Relaxed structures from a DFT study of interstitial H near the interface of amorphous HfO2 on amorphous InGaZnO4

They can include metastable forms and reference structures, such as a clean host or a free molecule. Learned potentials proposed many of the starting structures, and made any amorphous part.

A periodic cell (Ga40HHf80In40O320Zn40, charge +1), relaxed in HSE06:
521
Lattice="11 11 0 -11 11 0 0 0 26.3517" pbc="T T T"
O -4.937 8.398 0.112
O 6.023 8.414 0.128
O -3.137 12.084 0.064
O 7.898 12.088 0.058
In -9.284 9.33 0.239
In 1.73 9.306 0.248
O -5.773 11.031 0.441
O 4.36 16.739 0.432
O 5.184 11.092 0.473
Ga 0.801 4.324 0.715
O 4.235 5.346 0.749
O 3.426 8.211 0.681
O -7.564 8.303 0.67
Ga 0.867 15.346 0.726
In -1.409 2.09 0.92
O -0.631 5.612 0.884
Zn -5.63 12.95 0.947
In -1.464 13.153 0.893
O -0.61 16.624 0.883
Zn 5.228 13.034 1.019
O 0.195 7.964 1.113
O 0.19 18.994 1.124
O -3.336 9.799 1.527
O 7.654 9.79 1.508
Zn -4.038 7.479 1.589
Zn 6.977 7.483 1.59
O -3.836 5.408 1.695
O -3.815 16.415 1.719
In -6.166 9.578 1.838
In 4.858 9.556 1.801
O 0.735 10.289 1.842
O 0.693 2.77 1.946
Zn 3.447 3.983 1.92
In -1.301 9.526 1.852
O -10.231 10.308 1.869
In -9.085 12.046 1.911
In 1.876 12.033 1.901
In -1.295 20.559 1.875
O 0.789 13.854 1.999
O 1.842 16.382 1.986
O 1.751 5.27 2.097
Zn -3.688 11.59 2.119
Zn 7.271 11.603 2.06
O -7.303 13.124 2.082
Ga -2.03 5.498 2.229
O 3.639 13.132 2.211
Ga -1.99 16.527 2.228
In 3.638 17.608 2.198
O -2.232 7.447 2.305
O -2.218 18.462 2.312
Ga 0.585 6.74 2.448
In 3.581 6.663 2.382
O -4.361 13.42 2.376
O 6.6 13.404 2.405
Ga 0.659 17.789 2.46
O -1.776 3.644 2.606
O -1.742 14.686 2.628
O 9.267 11.822 2.655
O -1.731 11.907 2.679
O 5.365 7.741 2.796
O -5.652 7.761 2.785
O 3.195 10.403 2.796
O -7.773 10.492 2.853
Zn 2.945 14.766 2.905
Zn 6.185 15.203 2.942
Zn -4.759 15.21 2.993
O 1.91 7.804 3.134
O 1.998 18.845 3.108
O 5.849 10.824 3.384
O -5.152 10.882 3.403
O 4.452 4.719 3.502
O 4.489 15.893 3.467
O -0.592 5.904 3.624
Ga -9.347 9.633 3.568
Ga 1.601 9.62 3.561
O -0.523 16.946 3.633
In 0.137 3.828 3.686
Zn 4.225 11.897 3.698
Zn -6.738 12.046 3.685
In 0.115 14.863 3.791
O -0.705 9.293 3.913
Zn -2.791 13.465 3.858
Zn 8.161 13.462 3.861
O -0.67 20.298 3.927
O 1.224 11.587 4.091
O -9.759 11.656 4.111
O -3.357 6.003 4.538
In -1.904 7.605 4.512
O -3.313 17.007 4.545
In -1.854 18.607 4.519
In -0.805 11.362 4.599
In 10.211 11.375 4.593
O 1.996 15.008 4.596
O 3.717 6.782 4.844
In -5.215 7.198 4.751
In 5.838 7.226 4.778
Ga 6.86 10.394 4.825
Ga -4.176 10.392 4.854
O 3.68 17.852 4.948
O 1.664 4.375 5.034
O -3.728 8.663 4.984
O 7.33 8.674 4.977
O -4.187 14.302 5.021
O 6.774 14.294 5.036
O -0.77 2.646 5.137
O -2.823 11.661 5.25
O 8.184 11.689 5.225
O -0.792 13.644 5.185
O 2.067 9.4 5.401
O -8.919 9.46 5.422
O 3.749 12.662 5.392
O -7.274 12.884 5.36
In 3.726 4.721 5.477
In 3.628 15.858 5.546
H 1.164 4.741 5.784
Ga -3.744 4.831 5.903
Ga -3.709 15.835 5.906
Ga 3.005 7.957 6.034
Ga -7.998 8.039 6.125
In -8.961 11.638 6.083
In 2.028 11.594 6.082
Zn -5.543 13.165 6.065
Zn 5.434 13.151 6.055
O -5.366 5.628 6.313
O -5.067 11.117 6.307
O 5.987 11.072 6.31
O -5.337 16.631 6.291
O -1.078 7.495 6.445
O -0.024 10.725 6.487
O -1.071 18.498 6.47
O -0.032 21.747 6.494
O 4.753 8.441 6.646
O -6.25 8.485 6.722
Zn 0.409 8.77 6.744
Zn 0.386 19.8 6.77
Ga -0.377 3.026 6.902
Ga -0.348 14.039 6.936
Ga -3.24 11.978 7.095
Ga 7.733 11.959 7.082
O 0.115 4.763 7.322
O 1.837 7.375 7.303
O -2.646 4.879 7.39
Ga 4.875 10.112 7.428
O 0.087 15.753 7.423
O -2.65 15.891 7.411
O 1.822 18.435 7.374
O 3.351 4.508 7.52
Ga -6.123 10.152 7.473
O 1.007 1.931 7.578
Ga -1.214 6.078 7.558
O 1.01 12.903 7.586
O 3.298 15.509 7.561
Ga -1.215 17.085 7.588
O -1.802 2.161 7.746
Zn -5.46 6.975 7.735
Zn 5.531 6.956 7.73
O -7.862 10.735 7.694
O 3.138 10.674 7.68
O -4.503 13.248 7.698
O 6.476 13.234 7.694
O -1.785 13.158 7.769
Zn 1.802 5.6 8.101
O -2.541 10.58 8.062
O 8.455 10.586 8.068
Zn 1.754 16.614 8.089
In -0.595 11.356 8.425
In 10.389 11.376 8.429
O -3.825 7.285 8.694
O 7.162 7.288 8.69
O 0.607 9.491 8.811
O 0.593 20.527 8.832
In -3.206 3.447 8.922
In -3.18 14.452 8.933
O -5.24 10.416 9.027
O 5.74 10.386 8.997
Zn 2.032 13.255 9.15
Zn 2.029 2.251 9.153
Ga 4.237 4.513 9.226
Ga -8.629 9.997 9.247
Ga 2.38 9.982 9.243
O 4.496 6.42 9.255
O -0.736 6.625 9.306
In -3.441 9.192 9.266
In 7.546 9.194 9.263
Ga 4.205 15.528 9.252
O 4.502 17.432 9.262
O -0.752 17.657 9.334
Zn 5.497 12.36 9.433
Zn -5.492 12.385 9.453
O -7.062 13.676 9.534
O 3.937 13.677 9.54
Ga -0.098 8.294 10.047
O -7.369 8.906 10
O 3.625 8.886 10.014
O -4.885 15.478 9.981
O 6.106 15.478 9.988
O 2.381 5.384 10.084
O 2.392 16.393 10.102
Ga -0.106 19.321 10.064
O -8.855 11.466 10.269
O 2.142 11.457 10.255
O 7.165 12.947 10.28
O -3.82 12.957 10.289
O -0.906 11.873 10.382
O 10.087 11.899 10.387
In -4.679 6.597 10.547
In 6.318 6.598 10.548
Ga 3.147 7.116 10.545
Ga 3.151 18.133 10.541
O -1.992 3.945 10.594
O -1.719 8.98 10.58
O -1.994 14.955 10.621
O -1.733 20.008 10.589
Ga -1.385 5.672 10.77
Ga -1.383 16.683 10.789
O 1.355 2.744 10.934
O 1.359 13.743 10.935
O 1.383 7.876 11.065
O -4.521 8.777 11.079
O 6.473 8.773 11.08
Ga -6.092 9.833 11.11
Ga 4.897 9.815 11.119
O 1.389 18.897 11.066
O 5.014 11.642 11.273
O -5.976 11.661 11.291
In -2.662 11.684 11.378
In 8.326 11.678 11.37
Zn -10.359 11.612 11.55
Zn 0.648 11.604 11.548
Ga 1.693 4.399 11.618
O -2.83 6.421 11.598
In -7.623 12.843 11.565
In 3.378 12.838 11.557
Ga 1.698 15.399 11.622
O -2.837 17.429 11.608
Zn -4.218 14.362 11.699
Zn 6.766 14.355 11.69
O -0.01 5.199 11.895
O -6.462 6.731 11.865
O 4.534 6.721 11.858
O -0.004 16.204 11.902
O 3.477 3.918 12.137
O 3.48 14.913 12.144
In -1.146 3.243 12.474
In -2.413 8.439 12.526
In -1.134 14.248 12.489
In -2.417 19.447 12.532
O 0.302 9.951 12.569
O 0.287 20.951 12.561
O -6.762 9.415 12.792
O 4.238 9.406 12.808
Ga 4.451 5.22 12.887
O -3.065 13.172 12.899
O 7.929 13.174 12.888
Ga 4.451 16.223 12.884
Ga 1.046 8.32 12.953
O -2.887 10.503 13.008
O 8.085 10.508 13.007
Ga 1.046 19.324 12.954
O -4.827 15.528 13.146
O 6.172 15.526 13.142
O -0.223 1.569 13.185
O -0.221 12.563 13.182
O -0.616 7.48 13.343
O -8.359 12.027 13.318
O 2.645 12.025 13.314
O -0.617 18.482 13.343
O 2.004 17.704 13.45
O 2.005 6.705 13.45
Zn -5.47 8.269 13.508
Zn 5.54 8.285 13.536
O 1.164 3.918 13.587
O 1.157 14.914 13.589
Zn -3.252 5.793 13.705
Zn -3.253 16.798 13.711
O -3.767 7.633 13.817
O 7.239 7.64 13.833
Zn -0.727 10.724 13.946
O -1.612 4.613 13.985
Zn 10.282 10.728 13.95
O -1.613 15.617 13.992
Hf 0.226 5.728 14.122
Zn -7.736 10.329 14.145
Hf 0.227 16.73 14.126
Zn 3.256 10.329 14.15
Hf 1.43 2.126 14.464
Hf 1.433 13.12 14.464
Hf -3.57 11.983 14.638
Hf 7.427 11.975 14.63
O 4.255 5.527 14.711
O 1.843 8.858 14.749
O 4.254 16.524 14.709
O 1.843 19.86 14.74
O -5.339 13.272 15.094
O 5.66 13.264 15.082
Hf 2.983 7.149 15.271
O -6.283 8.212 15.335
Hf 2.984 18.148 15.266
O 4.718 8.21 15.354
O -2.029 10.903 15.39
O 8.97 10.896 15.383
Hf 5.663 15.244 15.399
Hf -5.338 15.25 15.412
O -10.333 11.319 15.514
O 0.669 11.32 15.517
O -3.657 5.194 15.656
O -4.906 10.841 15.727
O 6.096 10.835 15.729
O -2.555 13.368 15.722
O 8.444 13.363 15.713
O -3.656 16.194 15.661
O 1.648 5.673 15.825
O -8.122 13.621 15.847
O 2.878 13.622 15.844
O 1.645 16.675 15.826
O 0.105 2.795 15.937
O -0.796 6.016 15.905
O 0.108 13.797 15.937
O -0.797 17.018 15.91
O -7.65 10.742 16.054
O 3.349 10.746 16.058
Hf -1.82 4.28 16.189
Hf -1.82 15.285 16.198
Hf -6.479 12.265 16.53
Hf 4.523 12.269 16.528
Hf -0.995 1.163 16.573
Hf -0.99 12.167 16.578
Hf -9.69 9.738 16.713
Hf 1.31 9.739 16.718
Hf -5.161 9.048 16.784
Hf 5.842 9.049 16.799
O -3.486 8.058 16.942
O 7.508 8.039 16.958
O 2.398 7.861 17.145
O -0.196 8.263 17.14
O 2.401 18.865 17.137
O -0.196 19.263 17.142
O 5.391 15.296 17.337
Hf 0.593 6.411 17.44
O -5.607 15.312 17.352
Hf 0.594 17.412 17.444
Hf 1.759 3.355 17.478
Hf 1.758 14.354 17.476
O -0.122 4.345 17.652
O -0.126 15.342 17.656
O -0.524 10.609 17.822
O 10.473 10.606 17.818
O -5.906 7.423 17.923
O 5.09 7.422 17.941
O -2.694 4.632 17.955
O -5.155 12.481 18.049
O 5.847 12.479 18.045
O -2.696 15.643 17.967
Hf -1.957 8.761 18.145
Hf -1.958 19.757 18.148
Hf -4.258 6.117 18.166
Hf -4.26 17.124 18.182
O -1.67 1.982 18.296
O -1.665 12.989 18.301
O -7.531 13.289 18.26
O 3.47 13.291 18.258
O -8.746 10.269 18.35
O 2.257 10.262 18.357
O -5.902 9.935 18.524
O 5.094 9.934 18.532
O 2.094 5.152 18.557
O -3.042 10.407 18.57
O 7.952 10.402 18.563
O 2.091 16.151 18.552
O 1.031 1.985 18.657
O 1.036 12.977 18.652
Hf -7.461 8.511 19.014
Hf 3.535 8.508 19.021
O -2.878 7.193 19.209
Hf -5.789 14.22 19.154
Hf 5.213 14.223 19.151
O -2.887 18.203 19.233
Hf -1.178 3.778 19.299
O -0.408 6.141 19.328
Hf -1.182 14.788 19.309
O -0.423 17.136 19.328
Hf -1.335 11.423 19.643
Hf 9.665 11.416 19.642
O -5.168 5.298 19.704
O 1.669 7.778 19.712
Hf 6.307 11.263 19.747
Hf -8.452 11.848 19.681
Hf 2.552 11.851 19.677
O -5.156 16.298 19.735
O 1.662 18.776 19.69
Hf -4.694 11.258 19.751
O -1.017 8.956 19.981
O -1.025 19.964 19.98
O -4.169 13.521 20.175
O 6.831 13.515 20.176
Hf 1.372 5.773 20.377
O -6.452 12.285 20.376
O 4.551 12.283 20.371
Hf 1.367 16.771 20.373
O -2.368 4.781 20.531
O -8.014 9.929 20.615
O 2.984 9.934 20.626
O -10.486 11.173 20.611
O 0.513 11.176 20.619
O -2.368 15.788 20.559
O -1.298 2.197 20.742
O 0.411 4.04 20.729
O -6.746 7.609 20.665
O 4.259 7.609 20.677
O -1.296 13.2 20.749
O 0.414 15.036 20.727
O -6.843 14.84 20.791
O 4.163 14.838 20.789
Hf -1.745 6.691 20.914
O -2.899 11.175 20.925
O 8.102 11.166 20.926
Hf -1.754 17.698 20.93
Hf 0.798 20.127 21.032
Hf 0.787 9.127 21.054
O -5.022 9.934 21.45
O 5.98 9.929 21.447
O -8.74 13.004 21.384
O 2.267 13.004 21.382
Hf 4.66 5.724 21.589
Hf 4.66 16.73 21.594
Hf -3.479 3.566 21.737
Hf -3.5 14.574 21.744
O 0.153 18.031 21.75
O 0.162 7.027 21.769
Hf 0.37 2.243 21.871
O -3.084 7.837 21.873
Hf 0.376 13.233 21.867
O -3.106 18.819 21.911
O 2.542 5.929 22.001
O 2.534 16.939 21.984
Hf -6.821 9.225 22.248
Hf 4.173 9.252 22.238
O -4.501 5.225 22.284
Hf -6.889 13.337 22.311
Hf 4.119 13.349 22.311
O -4.521 16.227 22.341
Hf -3.106 9.786 22.397
Hf 7.887 9.782 22.4
O 2.082 8.676 22.616
O -0.929 9.561 22.584
O 2.069 19.692 22.603
O -0.948 20.551 22.577
O -2.065 5.633 22.849
O -6.993 11.241 22.844
O 4.032 11.246 22.846
O -4.855 13.438 22.876
O 6.157 13.447 22.889
O -2.08 16.649 22.888
O -5.918 7.394 23.087
O 5.057 7.403 23.122
O -2.27 2.88 23.217
O 4.135 4.299 23.207
O -2.301 13.905 23.228
O 4.137 15.294 23.208
Hf 1.522 17.969 23.448
O 0.594 0.818 23.454
O 0.411 3.394 23.528
Hf 1.544 6.95 23.458
O 0.598 11.824 23.461
O 0.383 14.391 23.527
Hf -3.767 6.738 23.561
Hf -3.779 17.732 23.6
O -2.49 11.129 24.017
O 8.498 11.11 24.022
O -3.764 8.783 24.114
O 7.2 8.778 24.129
Hf -1.327 4.424 24.317
O 3.241 13.131 24.297
O -7.742 13.154 24.316
Hf -1.314 15.417 24.332
Hf -0.609 10.425 24.38
Hf 10.393 10.406 24.369
O -7.029 9.274 24.492
O 3.95 9.309 24.502
O 0.096 6.02 24.591
O -4.885 11.325 24.559
O 6.114 11.338 24.585
Hf -3.684 12.994 24.552
Hf 7.328 13.004 24.556
O 0.069 17.035 24.587
O 2.944 17.356 24.699
O 2.963 6.34 24.791
O -5.125 5.857 24.888
O 0.621 8.635 24.898
Hf -6.881 11.241 24.858
Hf 4.121 11.292 24.871
O 0.609 19.636 24.896
Hf 1.183 2.056 24.998
O 5.788 5.87 25.016
Hf 1.183 13.077 25.003
Hf 3.989 4.325 25.16
O -2.509 6.383 25.238
Hf 3.979 15.373 25.172
Hf -6.425 7.436 25.322
Hf 4.55 7.522 25.264
O -2.551 17.389 25.286
O -2.823 3.658 25.513
O -2.781 14.626 25.569
O -5.428 14.066 25.709
Hf -0.851 7.286 25.842
Hf -3.75 10.035 25.793
Hf 7.272 10.046 25.788
O 5.523 14.09 25.763
O -0.195 0.784 25.922
O -0.308 3.324 25.915
O -1.701 9.256 25.892
O -0.214 11.821 25.928
O -0.279 14.351 25.944
Hf -0.859 18.282 25.866
O -1.707 20.254 25.884
O 2.237 14.706 25.998
O 2.232 3.675 26.061
O -8.616 11.375 26.105
O 2.373 11.368 26.119
Zn -4.2 4.811 26.248
Zn -4.167 15.792 26.278
